Relaxed structures from a DFT study of C at the coincidence interface of Al(111) with Al2-terminated α-Al2O3(0001)

They can include metastable forms and reference structures, such as a clean host or a free molecule. Learned potentials proposed many of the starting structures, and made any amorphous part.

A slab (Al112CO48), relaxed in r2SCAN with the first 32 atoms held:
161
Lattice="8.4746 4.8928 0 -8.4746 4.8928 0 0 0 36.12" pbc="T T F"
O -1.29 0.753 14.397
O -5.527 3.199 14.397
O -2.948 3.176 14.397
O 2.947 3.199 14.397
O -0.02 3.4 14.397
O -7.185 5.623 14.397
O -1.29 5.645 14.397
O 1.29 5.623 14.397
O -4.257 5.846 14.397
O 4.218 5.846 14.397
O -2.948 8.069 14.397
O -0.02 8.293 14.397
Al 1.406 2.443 15.181
Al -2.832 4.889 15.181
Al 5.643 4.889 15.181
Al 1.406 7.336 15.181
Al 4.231 2.443 15.699
Al -0.007 4.889 15.699
Al 8.468 4.889 15.699
Al 4.231 7.336 15.699
Al 1.406 2.443 17.78
Al -2.832 4.889 17.78
Al 5.643 4.889 17.78
Al 1.406 7.336 17.78
Al -1.419 2.443 18.053
Al -5.656 4.889 18.053
Al 2.818 4.889 18.053
Al -1.419 7.336 18.053
Al 4.231 2.443 18.189
Al -0.007 4.889 18.189
Al 8.468 4.889 18.189
Al 4.231 7.336 18.189
Al 1.611 8.427 5.122
C -5.269 4.35 5.455
Al -3.693 3.486 6.029
Al 0.192 5.032 6.643
Al -3.013 7.693 6.669
Al -0.367 8.052 6.845
Al -1.512 2.511 7.328
Al -5.656 4.899 7.276
Al 2.876 4.965 7.272
O 4.362 3.972 7.813
O 0.163 6.526 7.809
O -4.117 3.999 7.947
O -0.048 1.667 7.96
O 2.805 1.651 7.996
O 1.33 4.185 8.015
O 7.172 4.189 7.981
O -1.218 4.259 7.975
O -3.064 6.529 7.99
O 1.284 8.966 7.964
O 2.938 6.548 8.07
O 5.623 6.53 8.098
Al 1.376 2.454 8.738
Al 5.705 4.883 8.819
Al -2.779 4.958 8.792
Al 1.494 7.338 8.839
Al -0.004 0.068 9.105
Al -4.187 2.424 9.114
Al -4.313 7.268 9.149
Al 0.012 4.883 9.331
O 1.377 0.956 10.111
O 2.713 3.205 10.079
O -2.795 3.422 10.106
O 5.622 3.394 10.091
O -4.129 5.635 10.137
O 4.365 5.621 10.126
O -1.509 5.668 10.105
O 1.39 5.843 10.146
O 0.138 8.082 10.108
O 2.737 8.092 10.107
O 0.118 3.218 10.154
O 6.974 5.619 10.155
Al -1.415 7.377 10.842
Al -1.422 2.434 10.895
Al -5.667 4.891 10.877
Al 2.842 4.89 10.89
Al 1.405 2.441 11.394
Al -2.842 4.89 11.413
Al 5.642 4.889 11.405
Al 1.395 7.347 11.423
O -2.708 1.697 12.262
O -0.122 1.711 12.272
O -1.426 3.946 12.267
O -6.944 4.143 12.262
O -4.362 4.148 12.269
O 1.537 4.136 12.26
O 4.114 4.147 12.266
O -5.667 6.386 12.254
O 2.813 6.385 12.261
O -2.71 6.585 12.257
O -0.121 6.596 12.27
O -1.427 8.824 12.258
Al -0.003 4.891 13.018
Al 8.464 4.894 13.009
Al -4.242 7.334 13.009
Al 4.23 7.337 13.012
Al -1.418 2.446 13.547
Al -5.656 4.89 13.543
Al 2.819 4.888 13.546
Al -1.42 7.332 13.531
Al 2.796 1.626 20.375
Al 0.007 1.657 20.374
Al -4.23 4.103 20.375
Al -1.442 4.072 20.375
Al 1.427 4.059 20.379
Al 4.245 4.103 20.374
Al 7.033 4.072 20.375
Al -2.81 6.505 20.379
Al 0.007 6.549 20.374
Al 2.796 6.519 20.375
Al 5.665 6.505 20.379
Al 1.427 8.952 20.379
Al -1.414 0.819 22.7
Al -5.651 3.266 22.7
Al -2.831 3.251 22.698
Al -0.015 3.262 22.698
Al 2.823 3.266 22.7
Al -7.069 5.697 22.698
Al -4.252 5.708 22.698
Al -1.414 5.712 22.7
Al 1.406 5.697 22.698
Al 4.223 5.708 22.698
Al -2.831 8.143 22.698
Al -0.015 8.155 22.698
Al -1.418 2.445 25.02
Al 1.407 2.444 25.034
Al 4.231 2.444 25.029
Al -5.655 4.892 25.02
Al -2.83 4.891 25.034
Al -0.007 4.891 25.029
Al 2.819 4.892 25.02
Al 5.644 4.891 25.034
Al 8.468 4.891 25.029
Al -1.418 7.338 25.02
Al 1.407 7.337 25.034
Al 4.231 7.337 25.029
Al -2.827 1.634 27.343
Al -0.009 1.63 27.342
Al -7.065 4.08 27.343
Al -4.247 4.077 27.342
Al -1.416 4.072 27.343
Al 1.41 4.08 27.343
Al 4.228 4.077 27.342
Al -5.653 6.518 27.343
Al -2.827 6.527 27.343
Al -0.009 6.523 27.342
Al 2.821 6.518 27.343
Al -1.416 8.965 27.343
Al 1.405 0.817 29.687
Al -2.832 3.264 29.687
Al -0.002 3.261 29.682
Al 2.82 3.257 29.689
Al 5.643 3.264 29.687
Al -4.239 5.708 29.682
Al -1.417 5.704 29.689
Al 1.405 5.71 29.687
Al 4.236 5.708 29.682
Al 7.057 5.704 29.689
Al -0.002 8.154 29.682
Al 2.82 8.15 29.689

A slab (Al112O48), relaxed in r2SCAN with the first 32 atoms held:
160
Lattice="8.4746 4.8928 0 -8.4746 4.8928 0 0 0 36.12" pbc="T T F"
O -1.29 0.753 14.397
O -5.527 3.199 14.397
O -2.948 3.176 14.397
O 2.947 3.199 14.397
O -0.02 3.4 14.397
O -7.185 5.623 14.397
O -1.29 5.645 14.397
O 1.29 5.623 14.397
O -4.257 5.846 14.397
O 4.218 5.846 14.397
O -2.948 8.069 14.397
O -0.02 8.293 14.397
Al 1.406 2.443 15.181
Al -2.832 4.889 15.181
Al 5.643 4.889 15.181
Al 1.406 7.336 15.181
Al 4.231 2.443 15.699
Al -0.007 4.889 15.699
Al 8.468 4.889 15.699
Al 4.231 7.336 15.699
Al 1.406 2.443 17.78
Al -2.832 4.889 17.78
Al 5.643 4.889 17.78
Al 1.406 7.336 17.78
Al -1.419 2.443 18.053
Al -5.656 4.889 18.053
Al 2.818 4.889 18.053
Al -1.419 7.336 18.053
Al 4.231 2.443 18.189
Al -0.007 4.889 18.189
Al 8.468 4.889 18.189
Al 4.231 7.336 18.189
Al -0.137 6.847 5.034
Al 2.411 7.017 5.502
Al -3.719 2.696 6.401
Al 0.044 4.944 6.733
Al -1.399 2.433 7.306
Al -5.679 4.765 7.331
Al 2.925 5.022 7.29
Al -1.409 7.402 7.282
O 1.363 4.127 7.831
O -4.123 3.951 7.899
O -5.606 6.471 7.902
O 0.009 1.605 7.965
O 4.243 4.041 7.955
O 7.096 4.131 8.002
O -1.227 4.17 8.004
O -2.831 6.543 7.972
O 5.521 6.567 8.01
O 0.015 6.373 8.066
O 1.348 8.963 8.054
O 2.872 6.594 8.154
Al 1.451 2.423 8.699
Al -2.792 4.929 8.782
Al 5.642 4.863 8.783
Al -4.236 7.324 8.943
Al 1.39 7.352 8.865
Al -0.017 0.02 9.022
Al 4.224 7.314 9.259
Al -0.012 4.91 9.376
O 2.692 3.186 10.027
O 1.387 0.96 10.095
O 0.117 3.226 10.132
O -2.818 3.396 10.102
O 5.618 3.397 10.105
O -4.118 5.624 10.059
O 6.941 5.643 10.097
O 0.118 8.07 10.133
O -1.531 5.632 10.166
O 4.354 5.65 10.16
O 1.396 5.816 10.183
O 2.732 8.091 10.172
Al -5.66 4.923 10.85
Al -1.412 2.426 10.878
Al 2.836 4.851 10.876
Al -1.44 7.372 10.868
Al 1.406 2.433 11.353
Al -2.841 4.894 11.404
Al 5.644 4.888 11.384
Al 1.406 7.345 11.446
O -5.658 6.384 12.237
O -2.705 1.692 12.263
O -0.125 1.705 12.254
O -1.427 3.936 12.268
O -6.948 4.148 12.275
O 1.539 4.12 12.259
O 4.107 4.143 12.256
O -4.351 4.158 12.269
O 2.811 6.384 12.287
O -2.715 6.588 12.262
O -0.122 6.596 12.286
O -1.431 8.83 12.259
Al 4.228 2.443 12.997
Al -0.001 4.883 13.01
Al 8.464 4.895 12.999
Al 4.233 7.338 13.008
Al -1.419 2.445 13.533
Al -5.657 4.889 13.527
Al 2.819 4.891 13.534
Al -1.419 7.332 13.534
Al 2.796 1.626 20.374
Al 0.007 1.657 20.373
Al -4.23 4.103 20.374
Al -1.442 4.072 20.374
Al 1.427 4.059 20.378
Al 4.244 4.103 20.373
Al 7.033 4.072 20.374
Al -2.81 6.505 20.378
Al 0.007 6.55 20.373
Al 2.796 6.518 20.374
Al 5.665 6.505 20.378
Al 1.427 8.952 20.378
Al -1.414 0.819 22.699
Al -5.651 3.266 22.699
Al -2.832 3.251 22.698
Al -0.015 3.262 22.697
Al 2.823 3.266 22.699
Al -7.069 5.697 22.697
Al -4.252 5.709 22.697
Al -1.414 5.712 22.699
Al 1.406 5.697 22.697
Al 4.223 5.709 22.697
Al -2.832 8.143 22.697
Al -0.015 8.155 22.697
Al -1.418 2.445 25.02
Al 1.407 2.445 25.034
Al 4.231 2.444 25.028
Al -5.656 4.892 25.02
Al -2.83 4.891 25.034
Al -0.007 4.891 25.028
Al 2.819 4.892 25.02
Al 5.644 4.891 25.034
Al 8.468 4.891 25.028
Al -1.418 7.338 25.02
Al 1.407 7.337 25.034
Al 4.231 7.337 25.028
Al -2.827 1.634 27.342
Al -0.009 1.63 27.342
Al -7.065 4.08 27.342
Al -4.247 4.077 27.342
Al -1.416 4.072 27.342
Al 1.41 4.08 27.342
Al 4.228 4.077 27.342
Al -5.653 6.519 27.342
Al -2.827 6.527 27.342
Al -0.009 6.523 27.342
Al 2.821 6.519 27.342
Al -1.416 8.965 27.342
Al 1.405 0.817 29.686
Al -2.832 3.264 29.686
Al -0.002 3.261 29.681
Al 2.82 3.258 29.688
Al 5.643 3.264 29.686
Al -4.239 5.708 29.681
Al -1.417 5.704 29.688
Al 1.405 5.71 29.686
Al 4.236 5.708 29.681
Al 7.057 5.704 29.688
Al -0.002 8.154 29.681
Al 2.82 8.15 29.688

A slab (Al112CO48), relaxed in r2SCAN with the first 32 atoms held:
161
Lattice="8.4746 4.8928 0 -8.4746 4.8928 0 0 0 36.12" pbc="T T F"
O -1.29 0.753 14.397
O -5.527 3.199 14.397
O -2.948 3.176 14.397
O 2.947 3.199 14.397
O -0.02 3.4 14.397
O -7.185 5.623 14.397
O -1.29 5.645 14.397
O 1.29 5.623 14.397
O -4.257 5.846 14.397
O 4.218 5.846 14.397
O -2.948 8.069 14.397
O -0.02 8.293 14.397
Al 1.406 2.443 15.181
Al -2.832 4.889 15.181
Al 5.643 4.889 15.181
Al 1.406 7.336 15.181
Al 4.231 2.443 15.699
Al -0.007 4.889 15.699
Al 8.468 4.889 15.699
Al 4.231 7.336 15.699
Al 1.406 2.443 17.78
Al -2.832 4.889 17.78
Al 5.643 4.889 17.78
Al 1.406 7.336 17.78
Al -1.419 2.443 18.053
Al -5.656 4.889 18.053
Al 2.818 4.889 18.053
Al -1.419 7.336 18.053
Al 4.231 2.443 18.189
Al -0.007 4.889 18.189
Al 8.468 4.889 18.189
Al 4.231 7.336 18.189
Al 1.836 3.063 5.354
C -5.66 6.37 5.672
Al -0.814 4.685 5.96
Al -4.119 2.456 6.531
Al 4.025 2.376 6.846
Al -1.348 2.451 7.249
Al 2.712 4.881 7.223
Al -5.806 5.067 7.173
Al -1.329 7.199 7.292
O -4.265 3.975 7.829
O 4.229 3.938 7.878
O -1.347 4.185 7.947
O -2.993 6.565 7.888
O 2.94 6.581 7.943
O 5.547 6.556 7.918
O -1.399 8.908 7.919
O 0 1.581 8.012
O -7.101 4.122 7.951
O 1.372 4.111 8.13
O 0.078 6.458 8.059
O -5.506 6.577 8.272
Al 5.656 4.833 8.715
Al -2.872 4.875 8.744
Al 1.449 7.391 8.766
Al 1.368 2.45 8.862
Al -0.018 9.759 8.988
Al 0.036 4.928 9.151
Al 4.223 7.302 9.242
Al -4.283 7.31 9.451
O 1.379 0.959 10.143
O 0.1 3.219 10.149
O -2.845 3.376 10.059
O 5.618 3.368 10.122
O -1.55 5.648 10.078
O 4.341 5.614 10.08
O 6.912 5.607 10.051
O 1.422 5.865 10.148
O 0.132 8.12 10.103
O 2.736 8.08 10.107
O 2.722 3.205 10.235
O -4.099 5.601 10.152
Al -1.415 2.416 10.852
Al -5.692 4.885 10.892
Al 2.807 4.913 10.921
Al -1.382 7.341 10.868
Al 1.393 2.445 11.442
Al -2.821 4.888 11.407
Al 5.649 4.889 11.383
Al 1.401 7.335 11.392
O -2.71 1.692 12.232
O -1.424 8.829 12.247
O -0.139 1.697 12.264
O -1.435 3.937 12.254
O -6.938 4.13 12.26
O -4.354 4.14 12.262
O 1.523 4.144 12.292
O 4.128 4.162 12.275
O -5.66 6.375 12.275
O 2.819 6.386 12.263
O -2.71 6.586 12.261
O -0.13 6.599 12.252
Al 4.234 2.448 13.029
Al -0.014 4.892 13.017
Al 4.234 7.336 13.018
Al -0.007 9.777 13.008
Al -1.419 2.443 13.538
Al -5.65 4.886 13.55
Al -1.423 7.337 13.54
Al 2.818 4.89 13.559
Al 2.796 1.626 20.375
Al 0.008 1.656 20.375
Al -4.23 4.103 20.375
Al -1.442 4.072 20.376
Al 1.427 4.059 20.379
Al 4.245 4.103 20.375
Al 7.033 4.072 20.376
Al -2.81 6.505 20.379
Al 0.007 6.549 20.375
Al 2.796 6.519 20.375
Al 5.664 6.505 20.379
Al 1.427 8.952 20.379
Al -1.414 0.819 22.7
Al -5.651 3.266 22.7
Al -2.831 3.251 22.698
Al -0.015 3.262 22.698
Al 2.823 3.266 22.7
Al -7.069 5.697 22.698
Al -4.252 5.708 22.698
Al -1.414 5.712 22.7
Al 1.406 5.697 22.698
Al 4.223 5.708 22.698
Al -2.831 8.143 22.698
Al -0.015 8.155 22.698
Al -1.418 2.445 25.021
Al 1.407 2.444 25.034
Al 4.231 2.444 25.029
Al -5.655 4.892 25.021
Al -2.83 4.891 25.034
Al -0.007 4.891 25.029
Al 2.819 4.892 25.021
Al 5.644 4.891 25.034
Al 8.468 4.891 25.029
Al -1.418 7.338 25.021
Al 1.407 7.337 25.034
Al 4.231 7.337 25.029
Al -2.827 1.634 27.343
Al -0.01 1.63 27.343
Al -7.065 4.08 27.343
Al -4.247 4.077 27.343
Al -1.416 4.072 27.344
Al 1.41 4.08 27.343
Al 4.228 4.076 27.343
Al -5.653 6.518 27.344
Al -2.827 6.526 27.343
Al -0.01 6.523 27.343
Al 2.821 6.518 27.344
Al -1.416 8.965 27.344
Al 1.405 0.817 29.687
Al -2.832 3.264 29.687
Al -0.002 3.261 29.682
Al 2.82 3.257 29.689
Al 5.643 3.264 29.687
Al -4.239 5.708 29.682
Al -1.417 5.704 29.689
Al 1.405 5.71 29.687
Al 4.236 5.708 29.682
Al 7.058 5.704 29.689
Al -0.002 8.154 29.682
Al 2.82 8.15 29.689

A slab (Al112O48), relaxed in r2SCAN with the first 32 atoms held:
160
Lattice="8.4746 4.8928 0 -8.4746 4.8928 0 0 0 36.12" pbc="T T F"
O -1.29 0.753 14.397
O -5.527 3.199 14.397
O -2.948 3.176 14.397
O 2.947 3.199 14.397
O -0.02 3.4 14.397
O -7.185 5.623 14.397
O -1.29 5.645 14.397
O 1.29 5.623 14.397
O -4.257 5.846 14.397
O 4.218 5.846 14.397
O -2.948 8.069 14.397
O -0.02 8.293 14.397
Al 1.406 2.443 15.181
Al -2.832 4.889 15.181
Al 5.643 4.889 15.181
Al 1.406 7.336 15.181
Al 4.231 2.443 15.699
Al -0.007 4.889 15.699
Al 8.468 4.889 15.699
Al 4.231 7.336 15.699
Al 1.406 2.443 17.78
Al -2.832 4.889 17.78
Al 5.643 4.889 17.78
Al 1.406 7.336 17.78
Al -1.419 2.443 18.053
Al -5.656 4.889 18.053
Al 2.818 4.889 18.053
Al -1.419 7.336 18.053
Al 4.231 2.443 18.189
Al -0.007 4.889 18.189
Al 8.468 4.889 18.189
Al 4.231 7.336 18.189
Al 1.171 3.875 5.904
Al -3.822 4.395 5.905
Al 3.158 2.074 5.963
Al -1.243 4.859 6.007
Al 2.858 4.98 7.35
Al -1.413 2.46 7.392
Al -5.761 4.798 7.429
Al -1.43 7.255 7.44
O 2.819 1.677 7.885
O -4.172 4.069 7.921
O -0.024 1.575 8.007
O 4.221 4.027 7.999
O 1.319 4.056 7.97
O -1.393 4.196 7.96
O 5.605 6.545 7.967
O 2.877 6.606 8.025
O 1.287 8.949 8.018
O -1.404 8.954 7.951
O 0.003 6.45 8.097
O -2.92 6.557 8.089
Al 5.65 4.883 8.741
Al 1.364 2.423 8.823
Al 1.409 7.328 8.817
Al -2.847 4.936 8.89
Al 8.421 4.863 9.037
Al 4.244 2.493 9.121
Al 4.25 7.306 9.075
Al 0.009 4.916 9.152
O 1.403 0.956 10.092
O 0.097 3.221 10.115
O 2.704 3.178 10.096
O -2.843 3.396 10.094
O 5.624 3.393 10.135
O 6.948 5.617 10.098
O -4.155 5.652 10.12
O 4.36 5.656 10.112
O 1.406 5.821 10.137
O 0.113 8.099 10.146
O 2.729 8.091 10.11
O -1.534 5.617 10.16
Al -1.426 2.429 10.862
Al -5.672 4.889 10.876
Al 2.836 4.891 10.867
Al -1.417 7.346 10.881
Al 1.408 2.443 11.402
Al -2.833 4.889 11.439
Al 5.646 4.888 11.37
Al 1.405 7.34 11.4
O -2.703 1.691 12.254
O -0.122 1.702 12.255
O -1.431 3.93 12.273
O -6.939 4.142 12.264
O 1.53 4.13 12.265
O -4.356 4.15 12.273
O 4.109 4.154 12.258
O -5.668 6.384 12.267
O 2.81 6.385 12.266
O -2.713 6.582 12.276
O -0.122 6.596 12.274
O -1.432 8.828 12.27
Al 4.227 2.449 13.002
Al -0.005 4.888 13.002
Al 8.465 4.888 12.995
Al 4.232 7.332 12.998
Al -1.419 2.442 13.531
Al -5.656 4.89 13.538
Al 2.817 4.891 13.53
Al -1.419 7.336 13.537
Al 2.796 1.625 20.374
Al 0.007 1.657 20.373
Al -4.23 4.103 20.374
Al -1.442 4.072 20.374
Al 1.427 4.059 20.378
Al 4.244 4.103 20.374
Al 7.033 4.072 20.374
Al -2.81 6.505 20.378
Al 0.007 6.55 20.373
Al 2.796 6.518 20.374
Al 5.665 6.505 20.378
Al 1.427 8.952 20.378
Al -1.414 0.819 22.699
Al -5.651 3.266 22.699
Al -2.831 3.251 22.697
Al -0.015 3.262 22.697
Al 2.823 3.266 22.699
Al -7.069 5.697 22.697
Al -4.252 5.709 22.697
Al -1.414 5.712 22.699
Al 1.406 5.697 22.697
Al 4.223 5.709 22.697
Al -2.832 8.143 22.697
Al -0.015 8.155 22.697
Al -1.418 2.445 25.02
Al 1.407 2.445 25.034
Al 4.231 2.444 25.028
Al -5.656 4.892 25.02
Al -2.83 4.891 25.034
Al -0.007 4.891 25.028
Al 2.819 4.892 25.019
Al 5.644 4.891 25.034
Al 8.468 4.891 25.028
Al -1.418 7.338 25.02
Al 1.407 7.337 25.034
Al 4.231 7.337 25.028
Al -2.827 1.634 27.342
Al -0.009 1.63 27.342
Al -7.065 4.08 27.342
Al -4.247 4.077 27.341
Al -1.416 4.072 27.342
Al 1.41 4.08 27.342
Al 4.228 4.077 27.341
Al -5.653 6.519 27.342
Al -2.827 6.527 27.342
Al -0.009 6.523 27.341
Al 2.821 6.519 27.342
Al -1.416 8.965 27.342
Al 1.405 0.817 29.686
Al -2.832 3.264 29.686
Al -0.002 3.261 29.681
Al 2.82 3.258 29.688
Al 5.643 3.264 29.686
Al -4.239 5.708 29.681
Al -1.417 5.704 29.688
Al 1.405 5.71 29.686
Al 4.236 5.708 29.681
Al 7.057 5.704 29.688
Al -0.002 8.154 29.681
Al 2.82 8.15 29.688

A slab (Al112CO48), relaxed in r2SCAN with the first 32 atoms held:
161
Lattice="8.4746 4.8928 0 -8.4746 4.8928 0 0 0 36.12" pbc="T T F"
O -1.29 0.753 14.397
O -5.527 3.199 14.397
O -2.948 3.176 14.397
O 2.947 3.199 14.397
O -0.02 3.4 14.397
O -7.185 5.623 14.397
O -1.29 5.645 14.397
O 1.29 5.623 14.397
O -4.257 5.846 14.397
O 4.218 5.846 14.397
O -2.948 8.069 14.397
O -0.02 8.293 14.397
Al 1.406 2.443 15.181
Al -2.832 4.889 15.181
Al 5.643 4.889 15.181
Al 1.406 7.336 15.181
Al 4.231 2.443 15.699
Al -0.007 4.889 15.699
Al 8.468 4.889 15.699
Al 4.231 7.336 15.699
Al 1.406 2.443 17.78
Al -2.832 4.889 17.78
Al 5.643 4.889 17.78
Al 1.406 7.336 17.78
Al -1.419 2.443 18.053
Al -5.656 4.889 18.053
Al 2.818 4.889 18.053
Al -1.419 7.336 18.053
Al 4.231 2.443 18.189
Al -0.007 4.889 18.189
Al 8.468 4.889 18.189
Al 4.231 7.336 18.189
Al 4.212 2.453 6.5
Al -0.025 4.899 6.502
Al 8.45 4.899 6.501
Al 4.212 7.347 6.501
Al -1.423 2.44 7.134
Al -5.661 4.886 7.134
Al 2.814 4.886 7.134
Al -1.424 7.333 7.134
O 0.004 1.503 7.985
O 2.919 1.702 7.978
O -4.233 3.949 7.986
O 4.241 3.949 7.985
O -1.319 4.149 7.979
O 1.289 4.127 7.983
O 7.156 4.148 7.978
O 0.004 6.395 7.985
O -2.948 6.573 7.982
O 2.918 6.595 7.978
O 5.526 6.573 7.982
O 1.289 9.02 7.982
Al 1.404 2.444 8.763
Al -2.833 4.891 8.763
Al 5.642 4.891 8.762
Al 1.404 7.337 8.763
Al 4.231 2.443 9.245
Al -0.006 4.89 9.246
Al 8.469 4.89 9.245
Al 4.231 7.336 9.245
O 1.402 0.949 10.12
O 0.113 3.195 10.12
O 2.702 3.186 10.12
O -2.835 3.395 10.121
O 5.639 3.395 10.12
O -4.125 5.641 10.12
O -1.535 5.633 10.12
O 4.35 5.641 10.12
O 6.939 5.633 10.12
O 1.402 5.841 10.121
O 0.113 8.087 10.12
O 2.702 8.079 10.12
Al -1.419 2.443 10.891
Al -5.656 4.889 10.891
Al 2.818 4.889 10.891
Al -1.419 7.336 10.891
Al 1.406 2.443 11.405
Al -2.832 4.889 11.406
Al 5.643 4.889 11.405
Al 1.406 7.336 11.406
O -2.709 1.692 12.26
O -0.124 1.702 12.26
O -1.425 3.935 12.261
O -6.946 4.138 12.261
O -4.362 4.148 12.26
O 1.529 4.138 12.261
O 4.113 4.148 12.26
O -5.662 6.382 12.261
O 2.813 6.382 12.261
O -2.709 6.585 12.261
O -0.124 6.594 12.261
O -1.425 8.828 12.261
Al 4.231 2.443 13.021
Al -0.007 4.889 13.021
Al 8.468 4.89 13.021
Al 4.231 7.336 13.021
Al -1.419 2.443 13.551
Al -5.657 4.889 13.551
Al 2.818 4.89 13.551
Al -1.419 7.336 13.551
Al 2.792 1.627 20.372
Al 0.007 1.655 20.374
Al -4.232 4.104 20.375
Al -1.445 4.075 20.374
Al 1.422 4.057 20.373
Al 4.247 4.1 20.375
Al 7.031 4.072 20.376
Al -2.812 6.503 20.375
Al 0.004 6.546 20.372
Al 2.793 6.521 20.377
Al 5.663 6.503 20.38
Al 1.427 8.951 20.375
Al -1.408 0.824 22.695
Al -5.64 3.263 22.706
Al -2.827 3.256 22.694
Al -0.018 3.262 22.705
Al 2.828 3.268 22.691
Al 5.647 3.266 22.705
Al -7.064 5.7 22.692
Al -4.249 5.713 22.688
Al -1.413 5.717 22.693
Al 1.408 5.702 22.689
Al 4.228 5.713 22.697
Al -0.011 8.157 22.688
Al -0.002 0.004 25.013
Al -4.218 2.438 25.044
Al -1.435 2.44 25.033
Al 1.41 2.451 25.019
Al 4.24 2.451 25.015
Al -5.65 4.894 25.008
Al -2.825 4.898 25.018
Al 0 4.895 25.013
Al 2.827 4.899 25.003
Al -1.416 7.347 25.007
Al 1.415 7.346 25.022
Al 5.65 4.92 25.052
Al 0.005 1.627 27.326
Al 2.827 1.634 27.321
Al -7.065 4.087 27.32
Al -4.239 4.098 27.331
Al -1.414 4.093 27.326
Al 1.419 4.088 27.308
Al 4.229 4.078 27.333
Al -2.823 6.527 27.319
Al -0.003 6.529 27.321
Al 2.821 6.524 27.333
Al -1.399 8.967 27.332
Al -2.818 1.642 27.659
Al -5.76 3.334 29.642
Al 0.115 3.334 29.621
Al -2.822 8.035 29.641
Al 1.436 0.86 29.679
Al 2.843 3.227 29.684
Al 4.011 5.581 29.749
Al -4.287 5.732 29.683
Al -1.366 5.719 29.68
Al 1.388 5.751 29.681
Al -0.01 8.109 29.686
C -2.812 1.648 29.753
Al -2.841 3.554 29.76
Al 7.297 5.558 29.761

A slab (Al112CO48), relaxed in r2SCAN with the first 32 atoms held:
161
Lattice="8.4746 4.8928 0 -8.4746 4.8928 0 0 0 36.12" pbc="T T F"
O -1.29 0.753 14.397
O -5.527 3.199 14.397
O -2.948 3.176 14.397
O 2.947 3.199 14.397
O -0.02 3.4 14.397
O -7.185 5.623 14.397
O -1.29 5.645 14.397
O 1.29 5.623 14.397
O -4.257 5.846 14.397
O 4.218 5.846 14.397
O -2.948 8.069 14.397
O -0.02 8.293 14.397
Al 1.406 2.443 15.181
Al -2.832 4.889 15.181
Al 5.643 4.889 15.181
Al 1.406 7.336 15.181
Al 4.231 2.443 15.699
Al -0.007 4.889 15.699
Al 8.468 4.889 15.699
Al 4.231 7.336 15.699
Al 1.406 2.443 17.78
Al -2.832 4.889 17.78
Al 5.643 4.889 17.78
Al 1.406 7.336 17.78
Al -1.419 2.443 18.053
Al -5.656 4.889 18.053
Al 2.818 4.889 18.053
Al -1.419 7.336 18.053
Al 4.231 2.443 18.189
Al -0.007 4.889 18.189
Al 8.468 4.889 18.189
Al 4.231 7.336 18.189
C -5.393 3.68 5.481
Al 2.381 6.853 5.475
Al -3.62 3.313 6.013
Al 4.263 2.519 6.603
Al 0.007 5.213 6.621
Al -5.722 4.646 7.143
Al -1.518 2.485 7.333
Al 2.878 4.981 7.269
Al -1.471 7.377 7.261
O -5.589 6.518 7.701
O 1.303 4.164 7.826
O -0.049 1.631 7.913
O -4.117 4.004 7.925
O 4.225 3.932 7.995
O 7.08 4.092 8.005
O -1.269 4.229 7.988
O -2.984 6.599 8.036
O 1.33 8.974 8.029
O -0.006 6.439 8.059
O 2.856 6.539 8.142
O 5.567 6.515 8.072
Al 1.413 2.428 8.624
Al -2.821 4.918 8.823
Al 5.667 4.878 8.818
Al 1.408 7.371 8.862
Al -0.018 0.024 8.989
Al 4.241 7.31 9.137
Al -0.016 4.904 9.314
Al -4.215 7.345 9.318
O 1.414 0.983 10.024
O 2.699 3.189 10.041
O 0.115 3.223 10.106
O -2.822 3.413 10.108
O 4.359 5.619 10.144
O 6.963 5.617 10.119
O -4.147 5.651 10.117
O -1.549 5.653 10.145
O 0.127 8.08 10.138
O 2.733 8.082 10.144
O 5.63 3.386 10.163
O 1.377 5.815 10.173
Al -1.415 2.426 10.869
Al -5.69 4.895 10.858
Al 2.825 4.893 10.896
Al -1.394 7.362 10.912
Al 1.395 2.439 11.341
Al -2.835 4.884 11.437
Al 5.648 4.898 11.417
Al 1.407 7.343 11.432
O -0.12 1.704 12.242
O 1.537 4.125 12.25
O -5.67 6.388 12.233
O -2.704 1.697 12.262
O -1.42 3.937 12.265
O 4.107 4.141 12.263
O -6.946 4.154 12.256
O -4.357 4.153 12.272
O 2.811 6.382 12.274
O -2.715 6.581 12.274
O -0.125 6.598 12.28
O -1.427 8.828 12.274
Al -0.008 0.006 13.009
Al 4.222 2.439 13.019
Al 0.002 4.884 13.018
Al 4.231 7.339 13.017
Al -1.417 2.446 13.541
Al -5.656 4.891 13.537
Al 2.819 4.887 13.549
Al -1.422 7.334 13.559
Al 2.796 1.626 20.375
Al 0.008 1.656 20.374
Al -4.23 4.103 20.375
Al -1.442 4.072 20.375
Al 1.427 4.059 20.379
Al 4.245 4.103 20.375
Al 7.033 4.072 20.375
Al -2.81 6.505 20.379
Al 0.008 6.549 20.374
Al 2.796 6.519 20.375
Al 5.664 6.505 20.379
Al 1.427 8.952 20.379
Al -1.414 0.819 22.7
Al -5.651 3.266 22.7
Al -2.831 3.251 22.698
Al -0.015 3.262 22.698
Al 2.823 3.266 22.7
Al -7.069 5.697 22.698
Al -4.252 5.708 22.698
Al -1.414 5.712 22.7
Al 1.406 5.697 22.698
Al 4.223 5.708 22.698
Al -2.831 8.143 22.698
Al -0.015 8.155 22.698
Al -1.418 2.445 25.021
Al 1.407 2.444 25.034
Al 4.231 2.444 25.029
Al -5.655 4.892 25.02
Al -2.83 4.891 25.034
Al -0.007 4.891 25.029
Al 2.819 4.892 25.02
Al 5.644 4.891 25.034
Al 8.468 4.891 25.029
Al -1.418 7.338 25.02
Al 1.407 7.337 25.034
Al 4.231 7.337 25.029
Al -2.827 1.634 27.343
Al -0.01 1.63 27.343
Al -7.065 4.08 27.343
Al -4.247 4.077 27.343
Al -1.416 4.072 27.343
Al 1.41 4.08 27.343
Al 4.228 4.077 27.343
Al -5.653 6.518 27.343
Al -2.827 6.526 27.343
Al -0.01 6.523 27.343
Al 2.821 6.518 27.343
Al -1.416 8.965 27.343
Al 1.405 0.817 29.687
Al -2.832 3.264 29.687
Al -0.002 3.261 29.682
Al 2.82 3.257 29.689
Al 5.643 3.264 29.687
Al -4.239 5.708 29.682
Al -1.417 5.704 29.689
Al 1.405 5.71 29.687
Al 4.236 5.708 29.682
Al 7.058 5.704 29.689
Al -0.002 8.154 29.682
Al 2.82 8.15 29.689
